Relaxed structures from a DFT study of S on Mo's site in free-standing monolayer MoSSe (Janus 2H)

They can include metastable forms and reference structures, such as a clean host or a free molecule. Learned potentials proposed many of the starting structures, and made any amorphous part.

A slab (Mo35S37Se36, charge -1, net moment 1 μB), relaxed in rev-vdW-DF2:
108
Lattice="19.416 0 0 -9.708 16.8147 0 0 0 19" pbc="T T F"
Se 9.712 1.872 7.838
Se 12.954 1.869 7.843
Se 8.094 4.673 7.84
Se 11.333 4.673 7.841
Se -3.238 7.479 7.837
Se 0 7.481 7.838
Se 3.237 7.474 7.837
Se 6.477 7.475 7.838
Se 9.714 7.478 7.841
Se 12.946 7.474 7.842
Se -4.85 10.272 7.837
Se -1.619 10.275 7.829
Se 1.614 10.274 7.825
Se 4.849 10.272 7.827
Se 8.096 10.284 7.844
Se -3.229 13.074 7.838
Se -0.003 13.075 7.825
Se 3.224 13.071 7.822
Se 6.459 13.071 7.837
Se 8.015 15.838 7.804
Se -1.616 15.881 7.836
Se 1.612 15.878 7.826
Se 4.84 15.873 7.836
Se -0.039 1.92 7.909
Se 3.217 1.857 7.896
Se 6.468 1.87 7.853
Se 16.198 1.853 7.883
Se -1.618 4.697 7.855
Se 1.62 4.683 7.862
Se 4.853 4.666 7.853
Se 14.57 4.666 7.852
Se 11.326 10.284 7.852
Se -6.45 13.066 7.855
Se 9.704 13.1 7.882
Se -8.066 15.822 7.91
Se -4.842 15.876 7.861
Mo 8.096 2.805 9.548
Mo 11.329 2.804 9.545
Mo 6.477 5.609 9.548
Mo 9.713 5.608 9.545
Mo 12.948 5.608 9.55
Mo -4.848 8.411 9.547
Mo -1.618 8.418 9.543
Mo 1.618 8.417 9.541
Mo 4.852 8.409 9.54
Mo 8.092 8.409 9.545
Mo 11.331 8.409 9.55
Mo -3.227 11.205 9.543
Mo -0.002 11.209 9.534
Mo 3.225 11.204 9.533
Mo 6.45 11.192 9.544
Mo -1.61 14.007 9.541
Mo 1.608 14.005 9.533
Mo 4.823 13.995 9.535
Mo 0 16.812 9.54
Mo 3.209 16.805 9.544
Mo 4.866 2.809 9.571
Mo 14.561 2.801 9.563
Mo -1.656 2.887 9.607
Mo 1.613 2.879 9.609
Mo -3.235 5.634 9.558
Mo 0.005 5.637 9.563
Mo 3.243 5.623 9.559
Mo -6.447 11.196 9.558
Mo 9.706 11.209 9.563
Mo -8.038 13.938 9.607
Mo -4.824 14.001 9.563
Mo 8.044 13.999 9.559
Mo -6.407 16.772 9.608
Mo -3.217 16.812 9.559
Mo 6.438 16.779 9.559
S 0.723 0.419 9.727
S 8.032 15.848 11.033
S 16.168 1.846 11.094
S 3.266 1.885 11.128
S 6.492 1.872 11.091
S 9.715 1.866 11.076
S 12.936 1.861 11.081
S -1.628 4.75 11.121
S 1.63 4.74 11.117
S 4.867 4.686 11.091
S 8.098 4.675 11.079
S 11.329 4.672 11.079
S 14.563 4.679 11.086
S -3.236 7.496 11.086
S 0.002 7.506 11.086
S 3.238 7.494 11.081
S 6.473 7.48 11.076
S 9.711 7.475 11.079
S 12.949 7.476 11.081
S -4.835 10.265 11.086
S -1.611 10.28 11.077
S 1.613 10.282 11.072
S 4.836 10.271 11.076
S 8.08 10.272 11.081
S 11.334 10.273 11.086
S -6.41 13.031 11.121
S 6.429 13.05 11.079
S -3.207 13.064 11.086
S 0.003 13.071 11.072
S 3.214 13.065 11.073
S 9.683 13.078 11.095
S -4.788 15.857 11.117
S -1.599 15.872 11.081
S 1.605 15.867 11.075
S 4.807 15.857 11.079
S -0.043 2.035 11.196
S -7.968 15.762 11.195

A slab (Mo35S37Se36, charge -2), relaxed in rev-vdW-DF2:
108
Lattice="19.416 0 0 -9.708 16.8147 0 0 0 19" pbc="T T F"
Se 9.711 1.869 7.845
Se -1.615 4.692 7.844
Se 8.092 4.671 7.848
Se 11.334 4.671 7.848
Se -3.235 7.479 7.841
Se -0.001 7.481 7.841
Se 3.235 7.474 7.843
Se 6.474 7.475 7.845
Se 9.713 7.48 7.848
Se 12.948 7.475 7.846
Se -4.85 10.274 7.841
Se -1.618 10.276 7.832
Se 1.615 10.275 7.832
Se 4.851 10.276 7.835
Se -6.454 13.071 7.845
Se -3.231 13.074 7.841
Se -0.002 13.076 7.832
Se 3.227 13.073 7.831
Se 6.468 13.085 7.85
Se -1.618 15.879 7.843
Se 1.617 15.877 7.835
Se 4.858 15.873 7.849
Se 8.04 15.851 7.812
Se 3.204 1.85 7.896
Se 16.201 1.849 7.887
Se -0.037 1.914 7.881
Se 6.462 1.866 7.86
Se 12.959 1.867 7.851
Se 1.615 4.68 7.864
Se 4.847 4.663 7.859
Se 14.573 4.664 7.855
Se 8.095 10.288 7.851
Se 11.327 10.287 7.855
Se 9.702 13.103 7.886
Se -8.07 15.827 7.879
Se -4.848 15.873 7.864
Mo -4.846 8.412 9.55
Mo -1.617 8.42 9.545
Mo 1.615 8.417 9.546
Mo 4.849 8.41 9.547
Mo -3.225 11.205 9.545
Mo -0.003 11.209 9.538
Mo 3.223 11.205 9.54
Mo -1.611 14.005 9.546
Mo 1.607 14.004 9.54
Mo 4.824 13.995 9.548
Mo 0 16.81 9.547
Mo 4.856 2.804 9.574
Mo 8.092 2.802 9.554
Mo 11.328 2.802 9.551
Mo 14.565 2.802 9.567
Mo -1.654 2.898 9.603
Mo 1.599 2.87 9.601
Mo -3.225 5.633 9.559
Mo -0.002 5.635 9.563
Mo 3.237 5.622 9.564
Mo 6.473 5.607 9.554
Mo 9.712 5.607 9.551
Mo 12.951 5.609 9.553
Mo 8.091 8.409 9.551
Mo 11.334 8.41 9.553
Mo -6.443 11.205 9.559
Mo 6.449 11.198 9.552
Mo 9.71 11.21 9.567
Mo -8.029 13.933 9.603
Mo -4.83 13.996 9.564
Mo 8.06 13.999 9.571
Mo -6.424 16.765 9.601
Mo -3.221 16.807 9.564
Mo 3.215 16.801 9.552
Mo 6.446 16.792 9.571
S 0.689 0.4 9.761
S 16.172 1.849 11.095
S 3.25 1.876 11.123
S 6.483 1.868 11.094
S 9.713 1.864 11.081
S 12.941 1.861 11.085
S -1.626 4.748 11.133
S 1.62 4.73 11.114
S 4.859 4.681 11.094
S 8.095 4.674 11.084
S 11.332 4.672 11.082
S 14.57 4.681 11.087
S -3.232 7.495 11.088
S -0.001 7.503 11.089
S 3.234 7.493 11.086
S 6.471 7.479 11.081
S 9.712 7.477 11.082
S 12.952 7.477 11.084
S -4.834 10.268 11.088
S -1.611 10.28 11.081
S 1.611 10.281 11.078
S 4.837 10.274 11.082
S 8.081 10.276 11.085
S 11.339 10.276 11.087
S -6.411 13.033 11.132
S -3.211 13.063 11.089
S 0.001 13.07 11.078
S 3.212 13.065 11.082
S 6.437 13.059 11.087
S 9.687 13.078 11.096
S 8.025 15.842 11.087
S -4.803 15.853 11.115
S -1.602 15.869 11.086
S 1.608 15.866 11.082
S 4.82 15.859 11.087
S -0.054 2.01 11.186
S -7.994 15.76 11.188
